Relaxed structures from a DFT study of an O vacancy in amorphous InGaZnO4 of low density (5.53 g/cm³)

They can include metastable forms and reference structures, such as a clean host or a free molecule. Learned potentials proposed many of the starting structures, and made any amorphous part.

A periodic cell (Ga24In24O95Zn24, charge +2), relaxed in HSE06:
167
Lattice="13.1425 0 0 0 13.1425 0 0 0 13.1425" pbc="T T T"
Zn 10.118 7.094 0.133
Zn 7.581 2.086 0.224
Zn 5.336 4.443 0.271
O 11.983 7.42 0.341
O 5.345 10.799 0.331
O 11.337 1.235 0.394
O 3.557 5.246 0.644
O 11.447 4.29 0.729
Ga 6.602 12.153 0.822
Ga 2.315 8.404 0.934
Ga 8.448 9.723 0.976
In 11.813 9.738 1.002
O 4.145 7.936 1.053
O 7.081 8.399 1.105
O 2.52 10.217 1.141
O 0.877 13.079 1.243
Zn 2.45 3.684 1.301
In 12.935 5.654 1.343
Ga 5.415 9.254 1.368
O 6.098 5.604 1.62
O 9.235 6.109 1.645
O 9.991 8.884 1.582
O 7.986 11.318 1.58
Ga 12.244 0.332 1.654
Zn 3.818 0.612 1.844
In 9.623 4.002 1.757
Ga 7.498 6.727 1.872
O 11.625 11.742 1.973
O 5.765 0.065 2.122
O 8.166 2.302 2.103
Ga 4.375 6.294 2.097
O 1.437 7.282 2.095
O 3.732 2.468 2.191
In 1.408 11.392 2.391
O 1.012 4.312 2.459
O 0.031 9.62 2.551
O 12.167 1.43 3.149
O 12.065 6.699 3.09
O 5.688 9.88 3.096
In 10.103 7.684 3.255
O 3.177 12.398 3.283
O 3.638 5.056 3.44
Ga 0.318 7.981 3.425
In 6.912 1.592 3.549
O 4.871 7.31 3.613
O 7.979 7.355 3.561
In 5.18 11.741 3.646
O 10.295 3.849 3.703
Ga 4.033 3.28 3.767
In 11.726 11.261 4.027
Ga 1.63 4.898 4.096
In 10.372 1.804 4.16
Zn 6.383 8.417 4.163
O 0.561 11.884 4.199
O 10.693 9.514 4.31
In 0.179 2.454 4.476
O 5.655 2.987 4.513
Zn 11.472 5.254 4.476
O 6.226 0.062 4.727
O 2.407 3.123 4.806
O 2.1 6.442 4.896
O 10.641 12.862 4.916
O 0.009 4.435 4.996
Ga 3.932 6.536 4.959
O 8.522 1.556 5.086
O 10.33 6.777 5.196
O 0.203 8.344 5.238
In 2.268 12.392 5.32
Zn 8.358 6.565 5.402
O 4.507 11.453 5.688
Zn 8.903 12.747 5.753
O 0.951 1.016 5.91
O 11.612 2.176 5.882
O 7.093 8.027 5.948
Zn 6.08 4.164 6.024
In 11.36 8.532 5.959
O 3.566 0.779 6.246
O 7.975 4.899 6.234
O 4.929 5.643 6.202
Ga 5.226 13.09 6.236
Zn 8.527 2.954 6.403
Zn 1.62 7.557 6.369
O 3.733 8.038 6.391
Ga 2.392 2.165 6.456
In 12.1 0.252 6.635
O 7.675 11.573 6.595
O 2.088 10.846 6.692
O 12.103 11.329 6.808
Zn 7.644 9.673 6.882
In 3.932 9.994 7.075
In 5.602 7.334 7.29
O 9.578 9.323 7.286
Zn 11.664 3.231 7.504
O 6.805 3.101 7.581
Zn 0.566 10.853 7.805
O 9.597 12.904 7.831
O 5.97 0.181 7.856
O 2.267 3.192 7.91
O 11.767 8.09 7.902
O 5.86 9.441 7.9
O 9.677 3.201 7.97
Zn 10.511 11.046 7.992
O 1.366 6.764 8.088
Ga 7.71 12.463 8.25
In 8.065 4.916 8.386
O 12.105 1.281 8.531
O 12.473 4.597 8.477
Zn 1.301 4.849 8.499
Ga 10.027 8.055 8.584
Ga 6.32 1.777 8.719
O 9.766 6.215 8.737
O 6.561 6.35 8.791
Ga 0.087 7.736 8.92
In 9.887 1.459 9.123
O 0.926 12.287 9.132
O 3.692 10.327 9.207
O 0.807 9.369 9.434
O 7.794 0.937 9.493
Zn 3.072 2.748 9.637
Ga 11.304 5.466 9.574
O 11.31 10.837 9.704
O 7.539 11.363 9.703
Ga 0.192 0.99 9.925
O 5.042 2.455 9.883
In 5.755 10.386 9.862
In 2.901 12.265 9.901
O 9.473 8.796 10.117
O 7.627 4.158 10.343
O 12.376 6.845 10.27
O 2.109 1.144 10.365
O 2.254 4.428 10.396
Zn 5.569 6.885 10.389
O 3.671 7.343 10.417
In 2.582 9.047 10.55
In 13.134 11.041 10.734
O 4.811 12.337 10.665
Ga 5.931 3.71 10.926
O 6.396 8.614 10.872
O 12.908 2.655 10.973
O 10.543 4.584 10.969
O 10.17 1.552 11.086
Zn 8.029 12.741 11.099
Ga 10.223 10.294 11.152
Ga 8.127 8.247 11.271
O 5.136 5.263 11.482
O 2.147 10.958 11.457
O 12.978 13.064 11.476
Ga 1.025 3.773 11.641
Ga 8.83 4.819 11.586
O 9.629 11.939 11.711
In 2.995 5.967 11.833
Zn 5.102 0.692 11.933
O 8.653 6.612 12.02
Zn 13.14 7.166 11.987
Zn 10.967 0.04 12.069
O 11.892 10.1 12.159
In 11.177 2.955 12.253
O 1.817 7.971 12.31
O 8.96 9.428 12.399
O 0.858 5.391 12.545
O 6.948 0.264 12.622
In 1.536 0.746 12.58
O 5.87 2.777 12.553
O 1.839 2.729 12.903
Zn 3.501 11.292 12.931
O 8.854 3.579 12.955
O 3.523 0.136 13.085

A periodic cell (Ga24In24O95Zn24, charge +2), relaxed in r2SCAN:
167
Lattice="13.1425 0 0 0 13.1425 0 0 0 13.1425" pbc="T T T"
O 3.709 0.119 0.124
Zn 5.326 4.367 0.118
Zn 10.05 7.18 0.05
Zn 7.51 2.079 0.279
O 5.399 10.784 0.306
O 11.268 1.04 0.388
O 11.883 7.473 0.402
O 3.515 5.104 0.595
O 11.301 4.203 0.783
Ga 8.395 9.678 0.885
Ga 6.615 12.138 0.862
O 6.97 8.428 1.06
In 12.744 5.648 1.24
In 11.748 9.848 1.155
Zn 2.296 3.587 1.308
O 0.913 13.057 1.284
Ga 2.146 8.423 1.444
O 2.902 10.171 1.37
O 8.093 11.325 1.421
O 6.09 5.579 1.543
Ga 5.303 9.321 1.462
O 4.072 7.902 1.632
Ga 12.295 0.341 1.706
O 9.127 6.246 1.656
In 9.454 4.099 1.778
O 9.905 9.072 1.764
Zn 3.981 0.73 1.93
Ga 4.344 6.128 1.893
Ga 7.372 6.822 1.919
O 8.057 2.438 2.112
O 3.748 2.607 2.219
O 0.444 9.416 2.17
O 11.764 11.731 2.166
O 5.924 0.054 2.272
In 1.622 11.425 2.368
O 0.966 4.358 2.528
O 1.472 7.108 2.796
O 11.895 6.714 3.015
O 12.249 1.624 3.064
O 5.75 9.933 3.128
In 9.962 7.68 3.238
O 3.363 12.55 3.344
O 3.977 5.359 3.533
Ga 13.123 8.12 3.488
In 6.958 1.558 3.579
O 10.135 3.981 3.733
O 7.721 7.394 3.676
Ga 3.967 3.436 3.804
In 5.296 11.792 3.861
Ga 1.355 5.542 3.973
O 11.369 9.354 4.07
In 10.483 1.947 4.163
O 0.805 11.799 4.194
In 0.254 2.857 4.277
In 11.926 11.377 4.281
O 5.58 2.957 4.532
Zn 11.298 5.34 4.487
Zn 6.349 8.791 4.566
O 2.362 3.427 4.762
O 13.051 4.807 4.944
O 10.863 13.048 4.895
O 6.15 0.207 4.986
O 8.616 1.538 5.014
Ga 3.957 6.385 5.106
O 10.216 6.888 5.211
In 2.321 12.921 5.167
O 0.208 8.112 5.31
O 4.577 8.09 5.292
O 2.22 6.193 5.469
Zn 8.293 6.553 5.451
O 5.393 10.724 5.721
O 0.948 1.301 5.788
O 11.679 2.453 5.854
O 8.033 11.417 5.938
Zn 9.167 12.882 5.875
In 11.454 8.491 6.002
O 3.62 1.307 6.057
Zn 6.096 4.12 6.084
O 7.354 8.152 6.214
Ga 5.427 1.321 6.273
O 7.943 4.886 6.35
Ga 2.309 2.532 6.417
Zn 8.436 2.837 6.422
O 4.986 5.581 6.374
In 3.745 9.695 6.472
O 2.707 11.486 6.528
O 12.387 11.42 6.608
In 12.145 0.47 6.655
Zn 1.361 7.395 6.682
Ga 6.463 11.749 6.847
Zn 8.185 9.753 6.969
O 6.57 2.518 7.069
In 5.854 7.209 7.319
O 10.024 9.397 7.284
Zn 1.016 10.886 7.335
O 1.971 9.11 7.49
O 5.571 0.007 7.645
Zn 11.657 3.316 7.586
O 10.145 13.012 7.636
O 9.595 3.163 7.962
O 2.219 3.315 7.996
O 12.011 7.975 7.969
Zn 10.921 11.19 8.006
O 4.676 8.665 8.163
O 7.009 10.665 8.293
O 12.213 1.478 8.531
In 8.296 4.957 8.451
O 12.472 4.665 8.603
O 1.484 6.733 8.557
Ga 10.293 8.088 8.661
Zn 1.283 4.815 8.783
O 9.9 6.268 8.805
O 6.748 6.313 8.917
O 1.149 11.837 9.017
In 9.675 1.358 9.064
Ga 5.941 0.853 9.245
Ga 0.071 7.661 9.283
In 2.813 8.585 9.432
O 5.044 2.505 9.585
In 5.723 9.908 9.633
O 7.703 0.733 9.66
Zn 3.091 2.731 9.661
O 11.483 10.597 9.71
Ga 11.336 5.45 9.789
In 2.969 12.306 9.89
Ga 0.102 1.211 10.019
O 9.38 8.893 9.987
O 3.805 10.374 10.059
O 7.724 3.938 10.219
O 1.998 1.172 10.281
O 0.882 8.932 10.355
O 4.87 13.035 10.433
Zn 5.553 6.72 10.468
O 2.223 4.335 10.566
O 12.145 6.917 10.573
Ga 5.985 3.576 10.723
O 3.689 7.202 10.656
In 0.198 10.974 10.708
O 10.462 4.364 10.934
O 6.468 8.451 10.881
O 10.008 1.329 11.088
O 12.76 2.698 11.082
Ga 8.2 8.085 11.169
Ga 10.344 10.155 11.151
O 12.873 13.028 11.305
Zn 8.342 13.111 11.323
Ga 8.767 4.687 11.546
O 5.362 5.113 11.463
O 9.627 11.747 11.686
Ga 1.008 3.621 11.785
O 2.057 11.652 11.776
O 8.678 6.474 11.926
In 2.635 6.091 12.011
Zn 11.045 12.992 12.011
Zn 5.098 0.839 12.13
Zn 13.073 8.013 12.09
O 11.999 9.994 12.235
In 11.02 2.804 12.335
O 5.85 2.676 12.431
O 9.168 9.075 12.44
In 1.647 0.471 12.539
O 6.997 0.28 12.719
O 0.786 5.196 12.7
O 1.695 7.782 12.948
Zn 3.563 11.213 12.914
O 1.782 2.483 12.986
O 8.794 3.506 12.951

A periodic cell (Ga24In24O95Zn24, charge +2), relaxed in HSE06:
167
Lattice="13.1425 0 0 0 13.1425 0 0 0 13.1425" pbc="T T T"
Zn 10.043 7.163 0.041
O 3.7 0.122 0.137
Zn 5.331 4.389 0.093
Zn 7.502 2.084 0.285
O 5.394 10.785 0.338
O 11.279 1.05 0.383
O 11.874 7.409 0.38
O 3.523 5.128 0.568
O 11.293 4.173 0.785
Ga 8.407 9.676 0.898
Ga 6.614 12.136 0.886
O 6.987 8.43 1.08
In 12.722 5.623 1.208
In 11.732 9.918 1.165
Zn 2.294 3.605 1.286
O 0.894 13.045 1.278
Ga 2.141 8.431 1.45
O 2.857 10.18 1.393
O 8.092 11.319 1.425
O 6.087 5.598 1.536
Ga 5.329 9.318 1.479
O 4.08 7.919 1.62
Ga 12.292 0.369 1.718
O 9.13 6.234 1.663
In 9.453 4.084 1.773
O 9.928 9.087 1.77
Zn 3.978 0.735 1.945
Ga 4.344 6.144 1.874
Ga 7.382 6.816 1.924
O 8.036 2.456 2.115
O 3.727 2.615 2.21
O 0.391 9.445 2.169
O 11.735 11.771 2.188
O 5.922 0.055 2.286
In 1.601 11.437 2.381
O 0.976 4.422 2.493
O 1.495 7.186 2.831
O 11.906 6.731 3.006
O 12.263 1.648 3.08
O 5.754 9.951 3.14
In 9.976 7.683 3.223
O 3.36 12.548 3.358
O 3.974 5.374 3.51
Ga 13.108 8.15 3.487
In 6.962 1.571 3.585
O 10.14 3.967 3.717
O 7.737 7.397 3.668
Ga 3.963 3.454 3.782
Ga 1.33 5.586 3.942
In 5.292 11.803 3.875
O 11.35 9.382 4.106
In 10.505 1.958 4.192
O 0.788 11.819 4.19
In 0.27 2.86 4.304
In 11.919 11.39 4.293
O 5.579 2.977 4.491
Zn 11.298 5.34 4.456
Zn 6.344 8.786 4.562
O 2.37 3.396 4.752
O 13.053 4.807 4.907
O 10.874 13.058 4.911
O 6.156 0.221 4.973
O 8.631 1.549 5.007
Ga 3.943 6.398 5.082
O 10.216 6.891 5.187
In 2.316 12.917 5.167
O 0.178 8.106 5.309
O 4.558 8.102 5.271
O 2.212 6.192 5.445
Zn 8.298 6.556 5.441
O 5.381 10.742 5.731
O 0.962 1.297 5.789
O 11.702 2.454 5.866
Zn 9.172 12.89 5.881
Zn 6.093 4.125 6.047
In 11.435 8.475 6.004
O 8.036 11.425 5.963
O 3.63 1.282 6.068
O 7.342 8.145 6.212
Ga 5.434 1.302 6.279
O 4.99 5.598 6.332
Ga 2.331 2.517 6.41
Zn 8.425 2.842 6.424
O 7.943 4.891 6.356
In 3.75 9.687 6.466
O 2.696 11.456 6.482
O 12.396 11.448 6.626
In 12.152 0.474 6.663
Zn 1.354 7.393 6.668
Ga 6.465 11.728 6.866
O 6.556 2.529 7.037
Zn 8.188 9.744 6.965
In 5.85 7.194 7.304
O 10.024 9.383 7.296
Zn 1.031 10.885 7.342
O 1.989 9.097 7.483
Zn 11.653 3.283 7.628
O 5.6 0.003 7.651
O 10.147 13.027 7.653
O 9.584 3.142 7.973
O 2.241 3.315 7.979
O 12.009 7.979 7.968
Zn 10.936 11.197 8.017
O 4.676 8.64 8.147
O 6.996 10.637 8.3
In 8.294 4.967 8.447
O 12.259 1.463 8.524
O 1.472 6.73 8.546
O 12.469 4.658 8.614
Ga 10.303 8.083 8.674
Zn 1.287 4.806 8.773
O 9.898 6.264 8.808
O 6.73 6.295 8.891
O 1.178 11.811 9.036
In 9.63 1.348 9.071
Ga 5.931 0.83 9.264
Ga 0.072 7.661 9.277
In 2.808 8.578 9.421
O 5.058 2.488 9.592
Zn 3.096 2.727 9.649
In 5.713 9.866 9.617
O 7.69 0.713 9.684
O 11.49 10.602 9.727
Ga 11.338 5.452 9.791
In 2.971 12.287 9.927
Ga 0.116 1.201 10.025
O 9.404 8.88 10.011
O 3.81 10.359 10.023
O 7.74 3.942 10.207
O 2.005 1.162 10.29
O 0.885 8.929 10.347
O 4.856 13.03 10.446
Zn 5.539 6.71 10.454
O 2.223 4.327 10.561
O 12.142 6.924 10.557
O 3.666 7.192 10.65
Ga 6.006 3.562 10.716
In 0.206 10.966 10.708
O 6.478 8.438 10.864
O 10.476 4.375 10.953
O 10.009 1.328 11.077
O 12.763 2.681 11.087
Ga 8.205 8.085 11.178
Ga 10.354 10.151 11.163
O 12.887 13.013 11.301
Zn 8.343 13.092 11.347
O 5.396 5.101 11.44
Ga 8.774 4.681 11.543
O 9.643 11.741 11.699
Ga 1.015 3.607 11.773
O 2.06 11.649 11.79
O 8.671 6.467 11.916
In 2.608 6.102 12.008
Zn 11.057 13.002 12.003
Zn 5.098 0.836 12.145
Zn 13.056 8.015 12.101
In 11.022 2.799 12.326
O 12 9.986 12.255
O 5.855 2.678 12.426
In 1.645 0.464 12.548
O 9.162 9.071 12.451
O 6.995 0.271 12.738
O 0.789 5.179 12.685
O 8.795 3.506 12.949
O 1.768 2.472 12.984
O 1.682 7.777 12.964
Zn 3.553 11.22 12.963

A periodic cell (Ga24In24O95Zn24, charge +2), relaxed in r2SCAN:
167
Lattice="13.1425 0 0 0 13.1425 0 0 0 13.1425" pbc="T T T"
Zn 7.601 2.042 0.1
Zn 5.351 4.433 0.135
Zn 10.387 6.463 0.127
O 5.313 10.813 0.236
O 12.01 7.462 0.372
O 11.26 1.34 0.476
O 3.578 5.277 0.543
O 11.325 4.574 0.618
Ga 6.554 12.157 0.816
Ga 2.322 8.467 0.929
O 4.154 7.995 0.974
Ga 8.479 9.773 1.038
O 7.111 8.423 1.073
In 11.824 9.736 1.062
O 2.451 10.284 1.133
O 0.902 0.001 1.242
Zn 2.438 3.744 1.203
Ga 5.446 9.294 1.323
In 13.02 5.75 1.367
O 6.13 5.62 1.468
Ga 12.266 0.372 1.647
O 7.97 11.383 1.578
O 9.265 6.069 1.723
O 9.998 9.039 1.74
In 9.556 3.938 1.772
Ga 7.532 6.737 1.806
Zn 3.772 0.631 1.857
Ga 4.421 6.329 1.949
O 8.126 2.293 1.989
O 3.746 2.518 2.001
O 5.741 0.061 2.135
O 1.461 7.33 2.097
O 11.736 11.776 2.058
O 1.025 4.337 2.413
In 1.42 11.481 2.48
O 0.035 9.652 2.661
O 5.74 9.928 3.041
O 12.108 6.726 3.146
O 12.225 1.424 3.174
O 3.159 12.546 3.249
O 3.675 5.063 3.299
In 10.096 7.681 3.27
In 6.918 1.485 3.431
O 4.891 7.323 3.511
O 7.95 7.322 3.537
Ga 0.369 8.006 3.494
Ga 4.025 3.265 3.609
O 10.328 3.799 3.677
In 5.121 11.753 3.745
Ga 1.588 4.908 4.077
Zn 6.386 8.445 4.105
In 11.847 11.191 4.123
In 10.423 1.756 4.192
O 5.646 2.949 4.319
O 10.724 9.478 4.405
O 0.709 11.781 4.415
In 0.206 2.443 4.527
Zn 11.45 5.227 4.466
O 2.419 3.172 4.718
Ga 3.975 6.36 4.736
O 6.194 0.075 4.782
O 2.147 6.441 4.865
O 8.545 1.419 4.978
O 0.001 4.449 4.986
O 10.751 12.821 4.99
O 10.277 6.696 5.208
Zn 8.281 6.423 5.337
O 0.284 8.343 5.317
O 4.098 11.161 5.426
In 2.433 12.459 5.467
Zn 8.97 12.646 5.714
O 11.636 2.176 5.911
O 7.064 7.924 5.883
O 1.03 1.046 5.973
Zn 5.947 4.027 5.979
In 11.398 8.423 5.998
O 4.876 5.581 6.1
O 3.707 0.99 6.214
O 7.841 4.758 6.248
Ga 5.553 0.877 6.278
Ga 2.444 2.28 6.426
Zn 8.303 2.72 6.407
Zn 1.778 7.571 6.394
O 7.771 11.428 6.5
O 3.679 8.178 6.579
In 12.168 0.255 6.699
Zn 7.729 9.54 6.758
O 6.416 2.379 6.947
O 12.171 11.307 6.86
In 5.509 7.286 7.208
In 4.073 10.154 7.199
O 9.613 9.308 7.327
O 2.431 11.512 7.49
Zn 11.544 3.193 7.557
O 5.979 9.356 7.84
O 5.842 12.962 7.796
O 9.487 3.146 7.926
O 2.213 3.291 7.866
Zn 0.604 10.931 7.893
O 9.498 12.865 7.866
O 11.823 8.111 7.957
Zn 10.523 11.055 8.008
O 1.392 6.768 8.093
Ga 7.634 12.314 8.159
In 8.181 4.998 8.32
O 12.414 4.605 8.417
Zn 1.235 4.879 8.441
O 11.946 1.344 8.559
O 6.515 6.263 8.678
O 9.819 6.261 8.723
Ga 10.091 8.108 8.653
Ga 0.177 7.797 8.94
Ga 5.775 1.041 9.205
In 9.687 1.425 9.154
O 0.663 12.421 9.211
O 0.896 9.452 9.417
O 4.977 2.701 9.51
O 4.012 10.414 9.462
O 7.597 0.825 9.557
Zn 3.004 2.803 9.6
Ga 11.355 5.517 9.573
In 2.836 12.38 9.6
O 11.287 10.801 9.731
O 7.541 11.292 9.711
In 6.02 9.976 9.833
Ga 0.063 1.057 9.95
O 7.644 4.153 10.214
O 9.569 8.717 10.246
O 4.659 0.079 10.344
O 1.984 1.24 10.297
Zn 5.607 6.787 10.315
O 12.448 6.87 10.278
O 2.2 4.498 10.352
O 3.749 7.437 10.409
In 2.67 9.177 10.589
Ga 5.913 3.712 10.698
In 13.102 11.136 10.795
O 12.817 2.761 10.949
O 10.532 4.622 10.928
O 6.561 8.352 10.961
O 10.06 1.599 11.113
Zn 7.985 12.694 11.107
Ga 10.225 10.312 11.211
O 5.126 5.223 11.382
O 2.176 11.166 11.368
Ga 8.793 4.752 11.512
Ga 8.293 8.13 11.462
O 12.872 0.027 11.566
Ga 0.984 3.837 11.604
In 2.99 6.021 11.749
O 9.623 11.985 11.716
Zn 0.019 7.265 11.996
Zn 10.895 0.122 12.138
Zn 5.009 0.92 12.082
In 11.135 3.009 12.246
O 8.731 6.483 12.152
O 11.908 10.136 12.211
O 1.825 8.07 12.288
O 5.866 2.769 12.362
O 8.93 9.532 12.436
In 1.549 0.756 12.523
O 0.867 5.457 12.54
O 6.878 0.258 12.601
O 1.809 2.765 12.837
O 8.856 3.545 12.902
Zn 3.434 11.33 12.945
O 3.52 0.152 13.094

A periodic cell (Ga24In24O95Zn24, charge +2), relaxed in HSE06:
167
Lattice="13.1425 0 0 0 13.1425 0 0 0 13.1425" pbc="T T T"
Zn 7.583 2.046 0.106
Zn 5.363 4.46 0.1
Zn 10.383 6.449 0.127
O 5.302 10.817 0.26
O 12.003 7.452 0.361
O 11.265 1.338 0.477
O 3.586 5.288 0.515
O 11.319 4.562 0.62
Ga 6.543 12.155 0.834
Ga 2.314 8.47 0.925
O 4.146 8.01 0.993
Ga 8.474 9.77 1.03
O 7.102 8.433 1.091
In 11.802 9.768 1.075
O 2.438 10.283 1.143
Zn 2.442 3.758 1.196
Ga 5.438 9.304 1.345
O 0.885 13.129 1.253
O 6.138 5.636 1.444
In 13.01 5.761 1.35
O 7.967 11.377 1.564
Ga 12.257 0.378 1.661
O 9.253 6.06 1.718
In 9.544 3.936 1.762
Ga 7.535 6.745 1.807
O 9.995 9.057 1.753
Zn 3.771 0.616 1.863
Ga 4.435 6.333 1.924
O 8.102 2.31 1.992
O 3.707 2.498 2.009
O 1.439 7.35 2.091
O 11.702 11.793 2.076
O 5.741 0.059 2.152
O 1.032 4.382 2.393
In 1.429 11.482 2.488
O 0.023 9.672 2.641
O 12.085 6.737 3.123
O 5.731 9.943 3.058
O 12.224 1.432 3.188
O 3.7 5.05 3.26
In 10.095 7.7 3.271
O 3.161 12.53 3.259
In 6.921 1.49 3.437
O 4.906 7.309 3.498
O 7.965 7.329 3.531
Ga 0.338 8.025 3.464
Ga 4.018 3.256 3.596
O 10.316 3.785 3.658
In 5.118 11.76 3.768
Ga 1.571 4.903 4.069
Zn 6.389 8.443 4.099
In 11.846 11.212 4.123
In 10.434 1.763 4.212
O 5.644 2.955 4.293
Zn 11.437 5.224 4.428
O 10.766 9.48 4.413
O 0.716 11.766 4.415
In 0.203 2.433 4.545
O 2.413 3.175 4.707
Ga 4.001 6.308 4.694
O 6.195 0.086 4.781
O 2.188 6.391 4.878
O 8.559 1.425 4.973
O 13.129 4.436 4.952
O 10.764 12.827 5.007
O 10.283 6.708 5.192
Zn 8.289 6.437 5.339
O 0.291 8.305 5.291
O 4.095 11.17 5.443
In 2.432 12.452 5.474
Zn 8.976 12.657 5.718
O 11.645 2.174 5.924
O 7.07 7.937 5.878
O 1.035 1.048 5.966
Zn 5.971 4.037 5.952
In 11.422 8.399 5.985
O 4.91 5.598 6.077
O 3.709 0.993 6.19
Ga 5.554 0.887 6.277
O 7.864 4.768 6.262
Ga 2.451 2.279 6.412
Zn 8.306 2.721 6.42
Zn 1.806 7.551 6.376
O 7.781 11.438 6.506
O 3.675 8.203 6.628
In 12.177 0.266 6.711
Zn 7.742 9.549 6.763
O 6.417 2.391 6.918
O 12.191 11.343 6.89
In 5.509 7.306 7.184
In 4.067 10.167 7.211
O 9.624 9.311 7.333
O 2.441 11.53 7.504
Zn 11.53 3.172 7.594
O 5.975 9.37 7.826
O 5.857 12.985 7.794
O 9.482 3.129 7.947
O 2.224 3.285 7.851
O 11.827 8.109 7.941
Zn 0.616 10.937 7.924
O 9.488 12.865 7.893
Zn 10.546 11.058 8.025
O 1.376 6.757 8.074
Ga 7.632 12.311 8.163
In 8.175 5.022 8.322
O 12.407 4.599 8.429
Zn 1.23 4.869 8.432
O 11.958 1.327 8.571
O 6.505 6.279 8.649
Ga 10.103 8.113 8.65
O 9.819 6.266 8.727
Ga 0.176 7.788 8.926
Ga 5.773 1.021 9.225
In 9.67 1.416 9.168
O 0.681 12.408 9.252
O 0.902 9.432 9.417
O 4.983 2.681 9.511
O 4.015 10.399 9.471
O 7.591 0.824 9.581
Zn 3.001 2.797 9.59
Ga 11.354 5.518 9.578
In 2.831 12.367 9.628
O 11.312 10.785 9.749
O 7.501 11.296 9.709
In 6.016 9.955 9.815
Ga 0.068 1.05 9.97
O 7.641 4.178 10.205
O 9.577 8.724 10.239
O 4.643 0.071 10.346
O 1.98 1.238 10.311
Zn 5.601 6.782 10.299
O 12.445 6.876 10.268
O 2.197 4.487 10.357
O 3.74 7.43 10.424
In 2.666 9.163 10.58
Ga 5.918 3.703 10.684
In 13.11 11.134 10.819
O 10.537 4.62 10.932
O 6.577 8.346 10.935
O 12.817 2.755 10.969
O 10.078 1.604 11.107
Zn 7.964 12.669 11.12
Ga 10.237 10.307 11.218
O 5.123 5.21 11.353
Ga 8.305 8.127 11.447
O 2.178 11.134 11.368
Ga 8.8 4.746 11.507
O 12.883 0.021 11.582
Ga 0.985 3.832 11.607
In 2.982 6.012 11.735
O 9.622 11.978 11.699
Zn 0.02 7.266 11.992
Zn 10.887 0.122 12.139
Zn 4.998 0.91 12.089
O 8.738 6.479 12.13
In 11.136 3.005 12.249
O 11.91 10.156 12.236
O 1.827 8.073 12.286
O 5.867 2.772 12.35
O 8.944 9.511 12.438
In 1.533 0.767 12.547
O 0.869 5.456 12.53
O 6.862 0.248 12.615
O 1.792 2.764 12.847
O 8.853 3.544 12.898
Zn 3.421 11.325 12.956
O 3.497 0.149 13.095
